Relaxed structures: Fm-3m ScS(100) on Pm-3m ScAl3(100)

5 cells of ScS(100) on 4 of ScAl3(100), with [031] along [010]; the film is strained by −0.9% and −0.9% in the plane and +0.4% along its normal. The learned potential PET-MAD placed the film on the substrate, for up to three pairs of terminations. DFT then relaxed up to 6 Å on each side of the interface, with the rest of the substrate held and the rest of the film rigid, and the same atoms of each slab alone.

The interface (36 Al, 25 S and 37 Sc atoms), relaxed in r2SCAN+rVV10:
98
Lattice="8.1589 0 0 0 8.1589 0 0 0 38.4" pbc="T T F"
Al 2.039 2.045 7.336
Al 6.119 2.045 7.336
Al 2.039 6.124 7.336
Al 6.119 6.124 7.336
Sc 0 0.003 7.358
Sc 4.079 0.003 7.358
Sc 0 4.083 7.358
Sc 4.079 4.083 7.358
Al 2.042 0.006 9.365
Al 6.121 0.006 9.365
Al 0 2.043 9.365
Al 4.08 2.043 9.365
Al 2.042 4.086 9.365
Al 6.121 4.086 9.365
Al 0 6.122 9.365
Al 4.08 6.122 9.365
Sc 0 0.001 11.439
Sc 4.079 0.001 11.439
Al 2.041 2.042 11.432
Al 6.12 2.042 11.432
Sc 0 4.08 11.439
Sc 4.079 4.08 11.439
Al 2.041 6.121 11.432
Al 6.12 6.121 11.432
Al 6.111 0.011 13.463
Al 0.009 2.049 13.463
Al 4.072 2.047 13.484
Al 2.045 4.088 13.484
Al 6.113 4.075 13.484
Al 4.086 6.115 13.484
Al 8.15 6.114 13.463
Al 2.047 8.152 13.463
Sc 0 0.003 15.452
Sc 4.079 0.003 15.536
Sc 8.158 4.083 15.536
Al 2.037 2.029 15.571
Al 6.133 2.04 15.57
Sc 4.08 4.082 15.587
Al 2.024 6.125 15.571
Al 6.121 6.138 15.57
Al 1.974 0.033 17.58
Al 8.13 1.978 17.58
Al 0.027 6.188 17.58
Al 6.183 8.135 17.58
Al 4.255 1.981 17.668
Al 1.976 3.907 17.666
Al 6.182 4.261 17.668
Al 3.902 6.187 17.666
Sc 4.073 4.091 19.771
Sc 5.743 0.897 20.398
Sc 0.876 2.427 20.397
Sc 7.272 5.764 20.401
Sc 2.406 7.293 20.401
S 8.154 0.015 20.583
S 3.284 1.638 20.561
S 6.53 3.306 20.559
S 1.617 4.885 20.561
S 4.863 6.551 20.559
Sc 8.152 0.016 23.099
S 5.705 0.829 23.109
Sc 3.259 1.647 23.116
S 0.806 2.464 23.109
Sc 6.521 3.281 23.114
S 4.073 4.096 23.103
Sc 1.625 4.911 23.115
S 7.34 5.728 23.109
Sc 4.889 6.544 23.114
S 2.442 7.363 23.11
S 8.153 0.016 25.743
Sc 5.705 0.832 25.743
S 3.258 1.648 25.743
Sc 0.81 2.464 25.743
S 6.521 3.28 25.743
Sc 4.074 4.096 25.743
S 1.626 4.911 25.743
Sc 7.337 5.727 25.743
S 4.889 6.543 25.743
Sc 2.442 7.359 25.743
S 5.704 0.827 28.289
S 0.808 2.458 28.289
S 4.072 4.09 28.289
S 7.336 5.722 28.289
S 2.44 7.354 28.289
Sc 8.153 0.011 28.377
Sc 3.258 1.643 28.377
Sc 6.522 3.274 28.377
Sc 1.626 4.906 28.377
Sc 4.89 6.538 28.377
Sc 5.706 0.827 30.753
Sc 0.811 2.459 30.753
Sc 4.074 4.091 30.753
Sc 7.338 5.723 30.753
Sc 2.443 7.354 30.753
S 8.153 0.011 31.073
S 3.258 1.643 31.073
S 6.521 3.275 31.073
S 1.626 4.906 31.073
S 4.889 6.538 31.073

The strained slab of Fm-3m ScS(100) alone (25 S and 25 Sc atoms), relaxed in r2SCAN+rVV10:
50
Lattice="8.1589 0 0 0 8.1589 0 0 0 24" pbc="T T F"
S 8.151 0.019 6.631
S 3.256 1.651 6.632
S 6.52 3.282 6.632
S 1.624 4.914 6.631
S 4.888 6.546 6.631
Sc 5.704 0.834 6.974
Sc 0.809 2.466 6.973
Sc 4.072 4.098 6.973
Sc 7.335 5.73 6.973
Sc 2.44 7.362 6.973
Sc 8.151 0.019 9.314
Sc 3.256 1.651 9.314
Sc 6.519 3.283 9.314
Sc 1.624 4.914 9.314
Sc 4.887 6.546 9.314
S 5.703 0.835 9.446
S 0.808 2.467 9.446
S 4.072 4.099 9.446
S 7.335 5.731 9.446
S 2.44 7.362 9.446
S 8.151 0.023 12.006
Sc 5.703 0.839 12.006
S 3.255 1.654 12.006
Sc 0.808 2.47 12.006
S 6.519 3.286 12.006
Sc 4.071 4.102 12.006
S 1.623 4.918 12.006
Sc 7.335 5.734 12.006
S 4.887 6.55 12.006
Sc 2.439 7.366 12.006
Sc 8.151 0.017 14.64
S 5.702 0.833 14.552
Sc 3.256 1.649 14.64
S 0.806 2.465 14.552
Sc 6.519 3.281 14.64
S 4.07 4.097 14.552
Sc 1.624 4.913 14.64
S 7.333 5.728 14.552
Sc 4.888 6.545 14.64
S 2.438 7.36 14.552
Sc 5.704 0.834 17.016
Sc 0.809 2.466 17.016
Sc 4.072 4.097 17.016
Sc 7.336 5.729 17.016
Sc 2.44 7.361 17.016
S 8.151 0.017 17.335
S 3.256 1.649 17.335
S 6.519 3.281 17.335
S 1.624 4.913 17.335
S 4.887 6.545 17.335

The interface (36 Al, 25 S and 37 Sc atoms), relaxed in r2SCAN+rVV10:
98
Lattice="8.1589 0 0 0 8.1589 0 0 0 38.4" pbc="T T F"
Al 2.038 0.002 7.477
Al 6.117 0.002 7.477
Al 0.001 2.037 7.477
Al 4.08 2.037 7.477
Al 2.038 4.082 7.477
Al 6.117 4.082 7.477
Al 0.001 6.117 7.477
Al 4.08 6.117 7.477
Al 2.039 2.041 9.518
Al 6.118 2.041 9.518
Al 2.039 6.12 9.518
Al 6.118 6.12 9.518
Sc 4.077 4.078 9.577
Sc 8.157 4.078 9.577
Sc 4.077 8.158 9.577
Sc 8.157 8.158 9.577
Al 2.04 0.001 11.607
Al 6.12 0.001 11.607
Al 4.077 2.039 11.607
Al 8.157 2.039 11.607
Al 2.04 4.08 11.607
Al 6.12 4.08 11.607
Al 4.077 6.118 11.607
Al 8.157 6.118 11.607
Al 2.039 2.039 13.649
Sc 4.08 0 13.652
Al 6.118 2.039 13.655
Sc 4.077 4.079 13.652
Sc 8.157 4.077 13.653
Al 2.039 6.118 13.655
Al 6.118 6.118 13.651
Sc 0.001 8.157 13.652
Al 4.105 2.048 15.689
Al 8.131 2.027 15.689
Al 2.029 4.104 15.688
Al 6.106 4.102 15.715
Al 4.103 6.13 15.715
Al 8.134 6.106 15.715
Al 2.05 8.13 15.689
Al 6.13 8.133 15.715
Al 2.039 2.037 17.47
Al 6.117 2.038 17.607
Al 2.039 6.116 17.607
Sc 4.099 0.095 17.785
Sc 8.137 3.979 17.781
Sc 3.981 4.098 17.782
Sc 0.098 8.136 17.783
Al 6.12 6.119 17.901
S 4.41 1.123 20.417
Sc 2.036 2.028 20.406
S 7.82 2.932 20.416
S 2.94 4.403 20.416
S 1.131 7.812 20.417
Sc 6.812 0.415 20.514
Sc 5.416 3.632 20.514
Sc 0.427 5.409 20.515
Sc 3.644 6.806 20.513
S 6.114 6.104 20.696
Sc 4.456 1.183 23.027
Sc 7.774 2.87 23.026
Sc 2.879 4.447 23.026
Sc 1.192 7.765 23.026
S 6.918 0.42 23.105
S 2.035 2.026 23.065
S 5.311 3.631 23.106
S 0.43 5.302 23.106
S 3.641 6.909 23.105
Sc 6.115 6.105 23.156
Sc 6.931 0.394 25.712
S 4.483 1.21 25.712
Sc 2.035 2.026 25.712
S 7.747 2.842 25.712
Sc 5.299 3.658 25.712
S 2.851 4.474 25.712
Sc 0.404 5.29 25.712
S 6.115 6.105 25.712
Sc 3.667 6.921 25.712
S 1.219 7.737 25.712
S 6.929 0.389 28.259
Sc 4.484 1.205 28.346
S 2.034 2.02 28.259
Sc 7.747 2.837 28.346
S 5.297 3.652 28.259
Sc 2.852 4.468 28.346
S 0.402 5.284 28.259
Sc 6.115 6.1 28.346
S 3.666 6.916 28.259
Sc 1.22 7.732 28.346
Sc 6.931 0.389 30.723
Sc 2.036 2.021 30.723
Sc 5.3 3.653 30.723
Sc 0.404 5.285 30.723
Sc 3.668 6.917 30.723
S 4.483 1.205 31.042
S 7.747 2.837 31.042
S 2.851 4.468 31.042
S 6.115 6.1 31.042
S 1.22 7.732 31.042
